Relaxed structures from a DFT study of Co on Ta's site at the stacking fault on (0001) in TaSi2 (P6222)

They can include metastable forms and reference structures, such as a clean host or a free molecule. Learned potentials proposed many of the starting structures, and made any amorphous part.

A guest at one site (CoSi96Ta47, net moment 1.6 μB), relaxed in r2SCAN:
144
Lattice="9.5525 0 0 -4.7762 8.2727 0 -1.1941 2.0682 26.3505" pbc="T T T"
Si 1.135 0.655 1.038
Si 5.911 0.655 1.038
Ta -1.193 2.068 1.038
Ta 3.583 2.068 1.037
Si 1.254 3.481 1.038
Si 6.03 3.481 1.038
Si -1.253 4.792 1.038
Si 3.523 4.792 1.038
Ta -3.582 6.205 1.038
Ta 1.195 6.205 1.038
Si -1.134 7.618 1.038
Si 3.642 7.617 1.038
Si 0 1.31 3.226
Si 4.775 1.31 3.226
Si 2.389 2.824 3.227
Si 7.165 2.825 3.226
Ta 0 4.136 3.225
Ta 4.776 4.135 3.226
Si -2.389 5.446 3.226
Si 2.388 5.446 3.227
Si 0.001 6.961 3.226
Si 4.777 6.96 3.227
Ta -2.388 8.27 3.226
Ta 2.388 8.272 3.226
Si 3.641 0.654 5.415
Si 8.417 0.654 5.416
Ta 1.193 2.068 5.413
Ta 5.97 2.067 5.412
Si -1.253 3.48 5.415
Si 3.522 3.482 5.415
Si 1.252 4.789 5.415
Si 6.028 4.79 5.415
Ta -1.195 6.204 5.412
Ta 3.581 6.203 5.413
Si -3.642 7.617 5.416
Si 1.133 7.617 5.415
Si 1.136 0.659 7.604
Si 5.908 0.657 7.604
Ta 3.583 2.067 7.601
Ta 8.357 2.067 7.605
Si 1.251 3.472 7.608
Si 6.025 3.476 7.603
Si -1.252 4.793 7.603
Si 3.523 4.798 7.608
Ta 1.191 6.203 7.602
Ta 5.969 6.202 7.605
Si -1.136 7.611 7.605
Si 3.637 7.611 7.603
Si 0.001 1.284 9.788
Si 4.772 1.293 9.788
Si 2.389 2.849 9.787
Si 7.16 2.843 9.787
Ta 0.002 4.143 9.807
Ta 4.769 4.127 9.809
Si -2.389 5.424 9.786
Si 2.382 5.419 9.788
Si 0 6.975 9.789
Si 4.775 6.986 9.787
Ta -2.387 8.273 9.807
Ta 2.384 8.268 9.806
Ta 1.183 2.059 11.938
Ta 5.952 2.091 11.945
Ta -1.178 6.17 11.945
Ta 3.589 6.207 11.935
Si -1.199 3.343 11.985
Si 3.507 3.412 12.047
Si 1.269 4.849 12.046
Si 5.973 4.924 11.988
Si 1.189 7.446 11.994
Si -3.58 7.478 11.991
Si -1.189 9.095 11.995
Si 3.579 9.056 11.992
Si 2.376 1.33 14.221
Si 7.163 1.345 14.222
Si -0.027 2.742 14.222
Si 4.766 2.765 14.223
Ta -2.382 4.135 14.199
Co 2.497 4.22 14.25
Si 0.017 5.515 14.222
Si 4.774 5.5 14.224
Si -2.381 6.924 14.222
Si 2.397 6.908 14.223
Ta 0 8.274 14.203
Ta 4.774 8.263 14.201
Si -1.211 3.377 16.447
Si 3.518 3.425 16.393
Si 1.27 4.848 16.389
Si 5.991 4.901 16.444
Si -3.593 7.511 16.439
Si 1.176 7.497 16.44
Si 3.6 9.036 16.437
Si -1.169 9.053 16.439
Ta 1.196 2.067 16.482
Ta 5.961 2.088 16.481
Ta -1.176 6.184 16.481
Ta 3.589 6.214 16.491
Si 2.462 2.732 18.635
Si 7.231 2.724 18.638
Ta 0.003 4.144 18.63
Ta 4.778 4.133 18.63
Si 2.318 5.543 18.634
Si -2.449 5.552 18.638
Si 0.073 6.857 18.636
Si 4.844 6.859 18.639
Ta -2.384 8.276 18.631
Ta 2.39 8.273 18.631
Si -4.836 9.691 18.637
Si -0.067 9.691 18.637
Si -0.052 2.727 20.818
Si 4.722 2.724 20.82
Ta -2.386 4.138 20.823
Ta 2.391 4.139 20.833
Si 4.833 5.55 20.818
Si 0.06 5.553 20.821
Si -2.44 6.86 20.821
Si 2.336 6.855 20.817
Ta -4.773 8.275 20.822
Ta 0.002 8.274 20.821
Si -2.33 9.694 20.817
Si 2.445 9.688 20.821
Ta 1.195 2.069 23.012
Ta 5.972 2.069 23.015
Si -1.192 3.38 23.01
Si 3.585 3.378 23.013
Si 1.194 4.897 23.013
Si 5.972 4.896 23.01
Ta -1.192 6.206 23.015
Ta 3.584 6.205 23.013
Si -3.579 7.516 23.011
Si 1.197 7.517 23.01
Si -1.193 9.031 23.011
Si 3.583 9.031 23.011
Si 2.448 2.725 25.2
Si 7.224 2.725 25.201
Ta 0.001 4.137 25.201
Ta 4.778 4.137 25.201
Si -2.445 5.549 25.201
Si 2.331 5.55 25.2
Si 0.061 6.862 25.2
Si 4.836 6.861 25.2
Ta -2.387 8.273 25.201
Ta 2.389 8.274 25.201
Si -4.833 9.686 25.2
Si -0.058 9.685 25.201

A guest at one site (CoSi96Ta47), relaxed in r2SCAN:
144
Lattice="9.5525 0 0 -4.7762 8.2727 0 -1.1941 2.0682 26.3505" pbc="T T T"
Si 1.138 0.656 1.046
Si 5.914 0.656 1.045
Ta -1.192 2.068 1.045
Ta 3.585 2.07 1.045
Si 1.254 3.481 1.047
Si 6.031 3.482 1.045
Si -1.25 4.793 1.047
Si 3.525 4.793 1.046
Ta -3.581 6.205 1.045
Ta 1.195 6.206 1.046
Si -1.134 7.619 1.047
Si 3.643 7.618 1.046
Si 0.002 1.31 3.234
Si 4.777 1.311 3.236
Si 2.391 2.827 3.235
Si 7.168 2.827 3.235
Ta 0.001 4.137 3.239
Ta 4.777 4.136 3.235
Si -2.389 5.447 3.236
Si 2.389 5.448 3.237
Si 0.004 6.964 3.236
Si 4.78 6.961 3.237
Ta -2.386 8.273 3.239
Ta 2.39 8.274 3.235
Si 3.642 0.661 5.43
Si 8.418 0.657 5.427
Ta 1.195 2.069 5.419
Ta 5.972 2.069 5.421
Si -1.25 3.475 5.43
Si 3.525 3.481 5.427
Si 1.252 4.79 5.429
Si 6.028 4.793 5.427
Ta -1.192 6.205 5.423
Ta 3.584 6.205 5.429
Si -3.636 7.62 5.429
Si 1.14 7.617 5.426
Si 1.135 0.663 7.613
Si 5.919 0.656 7.611
Ta -1.185 2.064 7.628
Ta 3.576 2.073 7.628
Si 1.258 3.472 7.615
Si 6.024 3.48 7.611
Si -1.254 4.785 7.608
Si 3.518 4.786 7.615
Ta -3.579 6.208 7.621
Ta 1.194 6.202 7.621
Si -1.132 7.624 7.609
Si 3.649 7.624 7.615
Si 0.067 1.339 9.846
Si 4.782 1.286 9.789
Si 2.325 2.795 9.848
Si 7.16 2.851 9.79
Ta 4.751 4.109 9.82
Ta -0.003 4.156 9.804
Si -2.391 5.432 9.796
Si 2.39 5.409 9.801
Si 0.004 6.975 9.797
Si 4.777 7 9.801
Ta -2.382 8.252 9.804
Ta 2.417 8.299 9.82
Co 1.194 2.064 11.891
Ta 5.971 2.068 11.942
Ta -1.194 6.204 11.948
Ta 3.582 6.203 11.94
Si 3.555 3.344 12.002
Si -1.188 3.356 11.971
Si 5.978 4.923 11.988
Si 1.197 4.955 11.989
Si -3.582 7.453 11.989
Si 1.19 7.485 11.989
Si -1.199 9.054 11.972
Si 3.614 9.064 12.002
Si 2.352 1.377 14.165
Si 7.165 1.351 14.231
Si 0.04 2.758 14.166
Si 4.781 2.785 14.232
Ta -2.361 4.122 14.177
Ta 2.407 4.153 14.2
Si 0.011 5.49 14.216
Si 4.784 5.497 14.22
Si -2.394 6.92 14.216
Si 2.385 6.911 14.221
Ta -0.022 8.287 14.178
Ta 4.762 8.257 14.2
Si -1.199 3.368 16.423
Si 3.557 3.379 16.433
Si 1.221 4.904 16.437
Si 6.004 4.893 16.434
Si -3.603 7.508 16.437
Si 1.166 7.52 16.435
Si -1.183 9.044 16.423
Si 3.613 9.033 16.433
Ta 1.198 2.07 16.453
Ta 5.974 2.07 16.489
Ta -1.191 6.206 16.477
Ta 3.586 6.206 16.49
Si 2.454 2.727 18.63
Si 7.242 2.728 18.634
Ta 0.003 4.138 18.632
Ta 4.779 4.136 18.63
Si -2.451 5.549 18.634
Si 2.32 5.548 18.637
Si 0.069 6.862 18.635
Si 4.85 6.863 18.637
Ta -2.385 8.274 18.632
Ta 2.39 8.275 18.63
Si -4.835 9.685 18.631
Si -0.071 9.684 18.634
Si -0.05 2.722 20.822
Si 4.724 2.724 20.821
Ta -2.384 4.137 20.825
Ta 2.392 4.138 20.825
Si 0.059 5.551 20.822
Si 4.835 5.552 20.823
Si -2.441 6.86 20.822
Si 2.336 6.859 20.822
Ta -4.774 8.274 20.825
Ta 0.002 8.274 20.825
Si -2.332 9.691 20.821
Si 2.446 9.687 20.821
Ta 1.197 2.069 23.018
Ta 5.973 2.07 23.017
Si -1.191 3.381 23.015
Si 3.585 3.38 23.015
Si 1.196 4.895 23.015
Si 5.973 4.895 23.015
Ta -1.191 6.207 23.017
Ta 3.585 6.206 23.019
Si -3.579 7.518 23.015
Si 1.197 7.516 23.015
Si -1.192 9.032 23.015
Si 3.585 9.031 23.015
Si 2.449 2.725 25.206
Si 7.226 2.726 25.206
Ta 0.002 4.138 25.206
Ta 4.779 4.137 25.206
Si -2.444 5.549 25.206
Si 2.331 5.549 25.206
Si 0.061 6.862 25.206
Si 4.838 6.863 25.206
Ta -2.385 8.274 25.206
Ta 2.391 8.274 25.206
Si -4.832 9.687 25.206
Si -0.056 9.685 25.206

A guest at one site (CoSi96Ta47, net moment 0.5 μB), relaxed in r2SCAN:
144
Lattice="9.5525 0 0 -4.7762 8.2727 0 -1.1941 2.0682 26.3505" pbc="T T T"
Si 1.133 0.66 1.042
Si 5.911 0.657 1.044
Ta -1.194 2.071 1.042
Ta 3.582 2.07 1.044
Si 1.253 3.483 1.043
Si 6.031 3.483 1.041
Si -1.253 4.795 1.044
Si 3.521 4.794 1.042
Ta -3.582 6.208 1.044
Ta 1.194 6.206 1.042
Si -1.132 7.618 1.042
Si 3.642 7.62 1.044
Si -0.002 1.313 3.231
Si 4.779 1.312 3.232
Si 2.393 2.825 3.233
Si 7.164 2.829 3.231
Ta 0 4.139 3.235
Ta 4.777 4.138 3.225
Si 2.39 5.449 3.231
Si -2.392 5.451 3.233
Si 0.002 6.965 3.231
Si 4.774 6.965 3.232
Ta -2.388 8.275 3.226
Ta 2.388 8.275 3.23
Si 3.643 0.659 5.411
Si 8.414 0.668 5.422
Ta 1.193 2.073 5.415
Ta 5.969 2.073 5.418
Si -1.265 3.479 5.42
Si 3.524 3.485 5.417
Si 1.264 4.798 5.42
Si 6.029 4.792 5.417
Ta -1.192 6.203 5.415
Ta 3.583 6.205 5.418
Si -3.642 7.617 5.412
Si 1.138 7.609 5.422
Si 1.14 0.669 7.606
Si 5.899 0.667 7.605
Ta 3.573 2.062 7.598
Ta 8.325 2.081 7.625
Si 1.259 3.476 7.601
Si 5.942 3.504 7.643
Si -1.261 4.799 7.601
Si 3.61 4.771 7.643
Ta -3.575 6.214 7.6
Ta 1.228 6.197 7.624
Si -1.14 7.607 7.606
Si 3.652 7.609 7.605
Si 0.001 1.294 9.786
Si 4.779 1.268 9.79
Si 2.418 2.848 9.769
Si 7.129 2.85 9.796
Ta -0.001 4.138 9.796
Co 4.773 4.13 9.78
Si -2.42 5.426 9.769
Si 2.421 5.425 9.795
Si -0.003 6.981 9.788
Si 4.772 7.009 9.791
Ta -2.388 8.274 9.809
Ta 2.388 8.273 9.786
Ta 1.223 2.106 11.918
Ta 5.967 2.063 11.941
Si 3.647 3.417 11.943
Si 5.904 4.855 11.943
Ta -1.226 6.165 11.919
Ta 3.583 6.211 11.941
Si -1.21 3.342 11.989
Si 1.21 4.932 11.989
Si -3.593 7.454 11.977
Si 1.178 7.489 11.979
Si -1.183 9.093 11.976
Si 3.599 9.057 11.979
Si 2.396 1.362 14.205
Si 7.17 1.375 14.217
Si 0.001 2.776 14.215
Si 4.771 2.795 14.229
Ta -2.39 4.141 14.203
Ta 2.393 4.134 14.203
Si 0 5.5 14.214
Si 4.781 5.48 14.229
Si -2.394 6.912 14.206
Si 2.385 6.901 14.217
Ta 0.001 8.28 14.192
Ta 4.777 8.268 14.19
Si -1.216 3.376 16.434
Si 3.561 3.372 16.442
Si 1.219 4.904 16.434
Si 5.993 4.907 16.441
Si -3.605 7.51 16.437
Si 1.17 7.514 16.436
Si -1.17 9.04 16.437
Si 3.609 9.038 16.435
Ta 1.198 2.071 16.479
Ta 5.973 2.072 16.486
Ta -1.195 6.21 16.478
Ta 3.583 6.206 16.486
Si 2.455 2.728 18.639
Si 7.235 2.73 18.638
Ta 0.001 4.139 18.633
Ta 4.777 4.139 18.638
Si 2.32 5.549 18.638
Si -2.453 5.551 18.639
Si 0.068 6.866 18.637
Si 4.846 6.866 18.639
Ta -2.388 8.276 18.635
Ta 2.389 8.276 18.632
Si -4.843 9.685 18.637
Si -0.068 9.686 18.639
Si -0.055 2.724 20.823
Si 4.721 2.724 20.825
Ta -2.388 4.14 20.828
Ta 2.389 4.139 20.827
Si 0.057 5.555 20.823
Si 4.833 5.556 20.825
Si -2.444 6.86 20.824
Si 2.334 6.861 20.824
Ta -4.775 8.276 20.827
Ta 0.001 8.276 20.828
Si -2.332 9.691 20.824
Si 2.445 9.691 20.824
Ta 1.194 2.072 23.018
Ta 5.971 2.071 23.018
Si -1.193 3.382 23.015
Si 3.584 3.382 23.015
Si 1.195 4.897 23.015
Si 5.97 4.897 23.015
Ta -1.193 6.207 23.017
Ta 3.583 6.209 23.019
Si -3.581 7.518 23.015
Si 1.195 7.518 23.015
Si -1.194 9.034 23.015
Si 3.583 9.033 23.015
Si 2.448 2.728 25.205
Si 7.224 2.727 25.204
Ta 0 4.14 25.204
Ta 4.777 4.139 25.204
Si -2.446 5.552 25.205
Si 2.33 5.552 25.205
Si 0.059 6.863 25.205
Si 4.835 6.863 25.205
Ta -2.387 8.276 25.204
Ta 2.389 8.275 25.204
Si -4.834 9.688 25.206
Si -0.058 9.688 25.205

A guest at one site (CoSi96Ta47, net moment 1.1 μB), relaxed in r2SCAN:
144
Lattice="9.5525 0 0 -4.7762 8.2727 0 -1.1941 2.0682 26.3505" pbc="T T T"
Si 1.11 0.647 1.03
Si 5.874 0.681 1.016
Co 3.571 2.068 1.03
Ta 8.352 2.07 1.036
Si 1.277 3.46 1.016
Si 6.042 3.494 1.03
Si -1.253 4.797 1.03
Si 3.521 4.754 1.043
Ta 1.187 6.207 1.03
Ta 5.964 6.207 1.024
Si 3.629 7.616 1.03
Si -1.147 7.657 1.043
Si 0 1.313 3.214
Si 4.71 1.38 3.18
Si 2.44 2.76 3.18
Si 7.152 2.826 3.214
Ta 0.019 4.116 3.199
Ta 4.775 4.146 3.222
Si 2.386 5.447 3.22
Si -2.39 5.456 3.213
Si -0.011 6.964 3.22
Si 4.765 6.956 3.212
Ta -2.401 8.265 3.222
Ta 2.355 8.297 3.199
Si 3.635 0.658 5.401
Si 8.4 0.653 5.397
Ta 1.19 2.07 5.397
Ta 5.961 2.069 5.397
Si -1.249 3.485 5.397
Si 3.515 3.482 5.401
Si 1.249 4.781 5.399
Si 6.022 4.787 5.405
Ta -1.2 6.207 5.4
Ta 3.574 6.206 5.4
Si -3.648 7.625 5.406
Si 1.126 7.631 5.399
Si 1.126 0.663 7.586
Si 5.902 0.661 7.588
Ta 3.574 2.07 7.595
Ta 8.351 2.07 7.591
Si 1.248 3.478 7.588
Si 6.024 3.476 7.587
Si -1.26 4.794 7.587
Si 3.518 4.794 7.585
Ta 1.187 6.206 7.583
Ta 5.963 6.206 7.59
Si -1.145 7.618 7.585
Si 3.634 7.617 7.586
Si -0.007 1.288 9.77
Si 4.771 1.287 9.773
Si 2.379 2.852 9.773
Si 7.156 2.852 9.772
Ta -0.007 4.138 9.787
Ta 4.77 4.138 9.784
Si -2.393 5.425 9.77
Si 2.383 5.426 9.769
Si -0.009 6.985 9.77
Si 4.766 6.987 9.771
Ta -2.396 8.274 9.784
Ta 2.381 8.274 9.786
Ta 1.187 2.067 11.926
Ta 5.963 2.068 11.926
Ta -1.201 6.203 11.926
Ta 3.575 6.205 11.926
Si -1.211 3.343 11.978
Si 3.565 3.343 11.978
Si 1.2 4.93 11.978
Si 5.975 4.931 11.978
Si -3.6 7.48 11.977
Si 1.176 7.479 11.978
Si -1.19 9.066 11.978
Si 3.587 9.066 11.978
Si 2.384 1.354 14.215
Si 7.159 1.354 14.214
Si -0.006 2.783 14.214
Si 4.769 2.784 14.215
Ta 2.383 4.137 14.197
Ta 7.159 4.137 14.196
Si -0.004 5.489 14.214
Si 4.772 5.49 14.214
Si -2.395 6.92 14.215
Si 2.381 6.92 14.215
Ta -0.006 8.273 14.197
Ta 4.771 8.273 14.197
Si -1.223 3.372 16.436
Si 3.553 3.373 16.436
Si 1.213 4.904 16.435
Si 5.989 4.904 16.436
Si -3.611 7.509 16.436
Si 1.164 7.509 16.436
Si -1.175 9.042 16.436
Si 3.601 9.041 16.435
Ta 1.189 2.071 16.483
Ta 5.966 2.07 16.483
Ta -1.199 6.207 16.483
Ta 3.578 6.207 16.483
Si 2.452 2.728 18.635
Si 7.227 2.727 18.637
Ta -0.006 4.138 18.633
Ta 4.771 4.139 18.633
Si 2.314 5.549 18.634
Si -2.461 5.55 18.636
Si 0.062 6.865 18.637
Si 4.84 6.864 18.637
Ta -2.394 8.275 18.632
Ta 2.383 8.274 18.632
Si -4.85 9.685 18.636
Si -0.072 9.686 18.638
Si -0.06 2.721 20.821
Si 4.713 2.728 20.822
Ta 2.382 4.138 20.819
Ta 7.159 4.139 20.823
Si 0.052 5.549 20.823
Si 4.825 5.556 20.821
Si -2.452 6.861 20.821
Si 2.326 6.858 20.819
Ta -0.006 8.275 20.83
Ta 4.77 8.275 20.823
Si -2.337 9.692 20.82
Si 2.44 9.689 20.821
Ta 1.19 2.073 23.013
Ta 5.963 2.069 23.01
Si -1.196 3.378 23.005
Si 3.575 3.38 23.009
Si 1.19 4.897 23.01
Si 5.96 4.899 23.006
Ta -1.199 6.208 23.011
Ta 3.575 6.204 23.013
Si -3.581 7.525 23.014
Si 1.197 7.508 23.012
Si -1.209 9.042 23.012
Si 3.569 9.025 23.013
Si 7.208 2.725 25.199
Si 2.412 2.811 25.231
Ta -0.018 4.139 25.188
Ta 4.781 4.139 25.188
Si 2.353 5.466 25.231
Si -2.444 5.553 25.199
Si 0.05 6.858 25.191
Si 4.825 6.858 25.197
Ta 2.388 8.241 25.211
Ta -2.4 8.309 25.211
Si -4.837 9.693 25.197
Si -0.063 9.692 25.191

A guest at one site (CoSi96Ta47, net moment 1.1 μB), relaxed in r2SCAN:
144
Lattice="9.5525 0 0 -4.7762 8.2727 0 -1.1941 2.0682 26.3505" pbc="T T T"
Si 1.152 0.654 1.034
Si 5.948 0.742 1.004
Ta -1.177 2.069 1.045
Ta 3.577 2.069 1.045
Si 6.004 3.396 1.004
Si 1.249 3.484 1.034
Si -1.245 4.787 1.042
Si 3.533 4.786 1.037
Ta 1.207 6.239 1.023
Ta 5.97 6.172 1.022
Si -1.132 7.623 1.042
Si 3.643 7.624 1.037
Si 0.001 1.308 3.228
Si 4.784 1.31 3.224
Si 2.4 2.829 3.228
Si 7.169 2.827 3.223
Ta 0.005 4.138 3.225
Ta 4.784 4.134 3.224
Si -2.392 5.439 3.221
Si 2.387 5.455 3.22
Si 0.016 6.971 3.221
Si 4.79 6.955 3.22
Ta -2.381 8.273 3.225
Ta 2.392 8.276 3.224
Si 3.648 0.659 5.409
Si 8.422 0.653 5.41
Ta 1.201 2.068 5.408
Ta 5.976 2.068 5.413
Si -1.248 3.477 5.409
Si 3.531 3.484 5.411
Si 1.26 4.793 5.41
Si 6.035 4.79 5.412
Ta -1.188 6.204 5.4
Ta 3.588 6.205 5.408
Si -3.636 7.616 5.41
Si 1.141 7.619 5.412
Si 1.141 0.657 7.597
Si 5.916 0.659 7.599
Ta -1.188 2.068 7.599
Ta 3.587 2.068 7.599
Si 1.258 3.478 7.597
Si 6.035 3.477 7.599
Si -1.246 4.796 7.596
Si 3.528 4.796 7.597
Ta -3.577 6.204 7.601
Ta 1.199 6.205 7.601
Si -1.131 7.613 7.596
Si 3.647 7.613 7.597
Si 0.006 1.287 9.782
Si 4.783 1.287 9.782
Si 2.393 2.85 9.783
Si 7.169 2.849 9.783
Ta 0.006 4.137 9.798
Ta 4.782 4.137 9.797
Si -2.381 5.422 9.782
Si 2.394 5.424 9.782
Si 0.004 6.986 9.783
Si 4.78 6.985 9.784
Ta -2.383 8.273 9.797
Ta 2.393 8.273 9.798
Ta 1.2 2.066 11.937
Ta 5.976 2.066 11.937
Ta -1.188 6.202 11.937
Ta 3.588 6.202 11.937
Si -1.2 3.341 11.99
Si 3.578 3.342 11.989
Si 1.212 4.928 11.99
Si 5.989 4.928 11.989
Si -3.586 7.478 11.989
Si 1.189 7.478 11.989
Si -1.175 9.064 11.989
Si 3.6 9.064 11.99
Si 2.398 1.351 14.225
Si 7.172 1.352 14.226
Si 0.006 2.782 14.225
Si 4.783 2.782 14.226
Ta -2.38 4.136 14.21
Ta 2.396 4.135 14.209
Si 0.009 5.488 14.225
Si 4.786 5.488 14.225
Si -2.383 6.92 14.226
Si 2.394 6.919 14.226
Ta -4.768 8.271 14.209
Ta 0.007 8.271 14.209
Si -1.211 3.37 16.448
Si 3.564 3.369 16.446
Si 1.227 4.904 16.447
Si 6.005 4.904 16.446
Si -3.599 7.509 16.449
Si 1.175 7.508 16.449
Si -1.16 9.037 16.449
Si 3.616 9.04 16.448
Ta 1.203 2.068 16.494
Ta 5.979 2.069 16.495
Ta -1.185 6.206 16.495
Ta 3.591 6.205 16.495
Si 2.466 2.727 18.646
Si 7.241 2.729 18.646
Ta 0.007 4.137 18.641
Ta 4.784 4.137 18.637
Si -2.45 5.547 18.645
Si 2.326 5.544 18.647
Si 0.075 6.862 18.647
Si 4.85 6.86 18.649
Ta -2.38 8.273 18.649
Ta 2.396 8.273 18.642
Si -4.835 9.685 18.647
Si -0.057 9.686 18.649
Si -0.039 2.719 20.833
Si 4.726 2.722 20.829
Ta -2.383 4.138 20.833
Ta 2.398 4.136 20.834
Si 0.053 5.555 20.833
Si 4.842 5.551 20.83
Si -2.439 6.846 20.832
Si 2.34 6.852 20.825
Ta -4.769 8.272 20.832
Ta 0.006 8.275 20.832
Si -2.321 9.701 20.832
Si 2.45 9.695 20.825
Ta 1.227 2.092 23.037
Ta 5.984 2.058 23.014
Si -1.194 3.38 23.019
Si 1.208 4.895 23.019
Ta -1.213 6.183 23.037
Ta 3.584 6.215 23.014
Si -3.58 7.515 23.014
Si 1.195 7.524 23.022
Si -1.181 9.032 23.015
Si 3.596 9.023 23.022
Si 3.647 3.447 23.052
Si 5.92 4.827 23.051
Si 2.486 2.749 25.217
Si 7.248 2.714 25.204
Ta 0.007 4.138 25.196
Co 4.779 4.138 25.197
Si -2.472 5.526 25.217
Si 2.319 5.56 25.203
Si 4.837 6.822 25.19
Si 0.061 6.865 25.204
Ta -2.382 8.273 25.204
Ta 2.395 8.274 25.212
Si -4.823 9.683 25.204
Si -0.047 9.726 25.191
